Relaxed surfaces of Pb7Bi4Se13 (C2/m)

Miller indices refer to the conventional cell with roughly a = 14.3 Å, b = 4.3 Å, c = 23.9 Å, beta = 97.3°. A slab's termination, or an adsorbate's site, needn't be the most stable one. Unless it was free, the lattice is the bulk crystal's, which may come from another functional.

A (001) slab (4 Bi, 7 Pb and 13 Se atoms), relaxed in r2SCAN+rVV10 with the first 14 atoms held:
24
Lattice="4.229 0 0 -2.1145 7.0358 0 0 0 36.1713" pbc="T T F"
Pb 2.115 6.478 11.694
Se 2.115 1.397 12.666
Pb 0 3.353 13.638
Se 2.115 5.247 14.826
Bi 2.115 0.218 15.566
Se 0 2.076 16.231
Pb 2.115 4.157 17.73
Se 0 6.145 18.103
Se 0 2.67 19.879
Pb 2.115 0.739 20.581
Se 2.115 5.667 21.643
Bi 0 3.858 22.387
Se 2.115 1.98 23.466
Pb 0 0 24.41
Se 2.115 3.585 7.162
Pb 0 5.425 7.803
Se 0 0.691 9.059
Bi 2.115 2.51 9.681
Se 0 4.549 10.549
Se 0 5.107 25.439
Bi 2.115 3.083 26.459
Se 0 1.323 27.152
Pb 0 6.064 28.201
Se 2.115 4.26 28.924

A (001) slab (8 Bi, 14 Pb and 26 Se atoms), relaxed in r2SCAN+rVV10:
48
Lattice="7.3467 0 0 2.4344 8.1002 0 0 0 37.9483" pbc="T T F"
Pb 7.18 0.038 7.523
Se 6.056 2.533 8.227
Se 7.321 6.766 8.212
Bi 3.81 1.132 9.269
Bi 4.761 5.097 9.356
Se 2.464 3.733 9.784
Se 3.656 7.703 9.978
Pb 7.279 2.273 11.016
Pb 8.448 6.232 10.965
Se 4.802 0.804 11.76
Se 5.906 4.825 11.758
Se 1.46 1.766 13.543
Se 2.682 5.822 13.534
Pb 3.953 3.225 13.934
Pb 5.164 7.281 13.968
Se 5.372 0.598 15.391
Se 6.584 4.643 15.387
Bi 7.742 2.09 16.074
Bi 8.966 6.136 16.063
Se 2.924 3.54 16.846
Se 4.144 7.588 16.84
Pb 4.143 0.963 17.998
Pb 5.362 5.013 17.994
Se 6.617 2.427 18.974
Se 7.834 6.477 18.974
Pb 1.744 3.891 19.95
Pb 2.96 7.941 19.955
Se 2.964 1.315 21.102
Se 4.177 5.367 21.108
Bi 5.492 2.764 21.874
Bi 6.702 6.819 21.886
Se 6.65 0.211 22.562
Se 7.862 4.257 22.557
Pb 1.935 1.63 24.014
Pb 3.158 5.673 23.98
Se 4.427 3.088 24.406
Se 5.64 7.133 24.414
Se 7.328 0.029 26.19
Se 8.432 4.051 26.188
Pb 5.955 2.581 26.932
Pb 7.22 6.723 26.983
Se 4.666 5.252 27.97
Se 3.424 1.122 28.164
Bi 3.56 7.857 28.592
Bi 2.077 3.722 28.679
Se 7.178 2.322 29.722
Se 8.347 6.188 29.736
Pb 6.054 4.816 30.425

A (10-3) slab (12 Bi, 21 Pb and 39 Se atoms), relaxed in r2SCAN+rVV10 with the first 30 atoms held:
72
Lattice="4.229 0 0 0 45.8871 0 0 0 25.2166" pbc="T T F"
Se 0 2.593 10.684
Se 2.115 6.07 10.665
Se 0 41.061 10.784
Se 2.115 44.669 10.831
Se 2.115 37.25 10.932
Se 0 33.773 10.951
Se 2.115 29.805 11.247
Se 2.115 25.351 11.722
Pb 0 27.907 11.945
Bi 0 23.414 12.101
Pb 0 19.077 12.442
Se 2.115 21.312 12.493
Pb 2.115 32.473 12.542
Bi 0 36.078 12.496
Se 2.115 16.899 12.608
Pb 2.115 39.843 12.608
Pb 2.115 1.326 12.674
Se 2.115 12.487 12.723
Bi 0 43.608 12.72
Pb 0 14.722 12.774
Bi 0 10.384 13.115
Pb 0 5.892 13.272
Se 2.115 8.448 13.495
Se 2.115 3.994 13.97
Se 0 0.025 14.266
Se 2.115 42.436 14.285
Se 2.115 35.017 14.385
Se 0 38.625 14.433
Se 0 31.206 14.533
Se 2.115 27.729 14.552
Se 2.115 39.795 7.204
Se 0 4.842 7.347
Se 0 36.134 7.311
Se 0 43.32 7.382
Se 0 31.547 8.136
Bi 2.115 29.838 8.517
Pb 2.115 34.846 8.677
Pb 0 38.572 8.715
Bi 2.115 42.026 8.765
Pb 2.115 25.426 8.883
Pb 0 7.094 8.953
Bi 2.115 3.814 9.073
Se 0 27.349 9.053
Pb 0 45.63 9.097
Se 0 22.876 9.206
Se 0 18.56 9.457
Pb 2.115 20.973 9.475
Bi 2.115 16.573 9.666
Pb 2.115 12.036 9.833
Se 0 14.576 9.833
Se 0 10.154 10.277
Se 0 23.645 14.94
Se 0 19.223 15.383
Pb 2.115 21.763 15.383
Bi 2.115 17.226 15.551
Pb 2.115 12.826 15.741
Se 0 15.239 15.759
Se 0 10.923 16.011
Bi 2.115 29.985 16.144
Pb 0 34.056 16.12
Se 0 6.45 16.164
Pb 2.115 8.373 16.334
Pb 0 26.705 16.263
Bi 2.115 37.66 16.451
Pb 0 41.114 16.502
Pb 2.115 44.84 16.54
Bi 2.115 3.961 16.7
Se 0 2.252 17.08
Se 0 36.366 17.834
Se 0 28.957 17.869
Se 0 43.552 17.905
Se 2.115 39.891 18.012

A (11-1) slab (12 Bi, 21 Pb and 39 Se atoms), relaxed in r2SCAN+rVV10:
72
Lattice="7.3467 0 0 3.4529 23.7115 0 0 0 27.0846" pbc="T T F"
Se 6.662 15.301 7.325
Se 3.187 17.142 7.982
Pb 7.885 12.873 8.056
Pb 4.534 19.716 8.242
Se 5.982 22.616 8.196
Se 4.787 4.515 8.358
Bi 3.684 2.115 8.51
Se 1.801 9.557 8.75
Bi 4.449 14.901 8.792
Se 9.561 20.922 9.387
Pb 3.588 23.571 9.39
Se 5.651 11.891 9.494
Pb 8.148 16.854 9.54
Se 1.341 2.851 9.653
Pb 2.968 6.638 9.878
Bi 6.909 9.173 10.169
Se 9.035 14.131 10.371
Bi 7.055 21.884 10.603
Se 5.922 19.338 10.688
Se 4.813 1.18 10.851
Pb 6.074 4.098 10.931
Pb 3.007 11.065 10.943
Se 7.671 6.558 10.967
Se 5.414 15.699 11.254
Se 4.104 8.577 11.866
Pb 6.624 13.099 11.943
Pb 3.391 20.228 12.028
Se 4.687 23.165 12.051
Bi 2.354 2.446 12.243
Se 9.315 17.667 12.158
Se 3.578 4.958 12.28
Se 7.846 10.103 12.58
Bi 3.071 15.245 12.873
Pb 6.129 0.554 13.542
Pb 1.605 7.227 13.489
Se 4.183 12.41 13.542
Se 8.292 21.52 13.469
Se 7.42 3.3 13.616
Pb 6.761 17.593 13.596
Bi 5.294 9.575 14.211
Se 7.866 14.717 14.505
Se 4.788 19.862 14.804
Bi 6.012 22.374 14.842
Se 6.397 7.153 14.927
Se 3.679 1.655 15.034
Pb 4.975 4.592 15.057
Pb 1.741 11.721 15.141
Se 4.262 16.243 15.219
Se 2.951 9.121 15.83
Pb 5.358 13.756 16.141
Se 8.041 18.262 16.117
Pb 9.638 20.722 16.154
Se 3.552 23.64 16.234
Se 2.443 5.482 16.397
Bi 1.31 2.937 16.482
Se 6.677 10.689 16.714
Bi 8.803 15.647 16.916
Pb 5.397 18.182 17.206
Se 7.024 21.969 17.432
Pb 7.563 7.967 17.544
Se 2.714 12.929 17.591
Pb 4.778 1.25 17.695
Se 6.151 3.899 17.697
Bi 3.916 9.919 18.293
Se 6.564 15.263 18.335
Bi 4.681 22.705 18.575
Se 3.578 20.305 18.727
Pb 3.831 5.105 18.843
Se 2.383 2.204 18.888
Pb 7.827 11.947 19.029
Se 5.178 7.678 19.103
Se 1.703 9.519 19.759

A (101) slab (8 Bi, 14 Pb and 26 Se atoms), relaxed in r2SCAN+rVV10 with the first 18 atoms held:
48
Lattice="4.229 0 0 0 28.9167 0 0 0 26.1525" pbc="T T F"
Bi 2.115 28.02 10.952
Se 0 18.527 11.277
Se 0 5.76 11.547
Se 2.115 25.313 11.531
Pb 0 13.064 11.852
Bi 2.115 20.499 12.173
Pb 0 2.498 12.374
Se 0 28.564 12.849
Se 2.115 15.156 12.945
Se 0 22.158 13.207
Se 2.115 8.75 13.303
Pb 2.115 5.9 13.778
Bi 0 16.815 13.98
Pb 2.115 24.25 14.3
Se 2.115 2.638 14.605
Se 0 12.001 14.621
Se 2.115 18.787 14.876
Bi 0 9.294 15.201
Se 0 4.576 7.582
Se 0 10.515 7.753
Pb 0 1.784 8.123
Bi 2.115 12.162 8.361
Se 2.115 7.8 8.646
Pb 0 19.879 8.839
Se 0 27.474 8.905
Se 0 14.595 9.217
Bi 2.115 5.218 9.365
Se 2.115 21.626 9.616
Pb 0 24.845 9.689
Se 2.115 2.003 10.035
Pb 2.115 16.213 10.178
Pb 0 8.637 10.427
Se 2.115 11.326 10.923
Se 0 25.988 15.229
Pb 2.115 28.677 15.725
Pb 0 21.101 15.974
Se 0 6.395 16.118
Pb 2.115 12.47 16.464
Se 0 15.689 16.536
Bi 0 3.179 16.788
Se 2.115 22.72 16.936
Se 2.115 9.84 17.247
Pb 2.115 17.435 17.313
Se 0 0.597 17.506
Bi 0 25.153 17.792
Pb 2.115 6.613 18.029
Se 2.115 26.799 18.4
Se 2.115 3.822 18.571
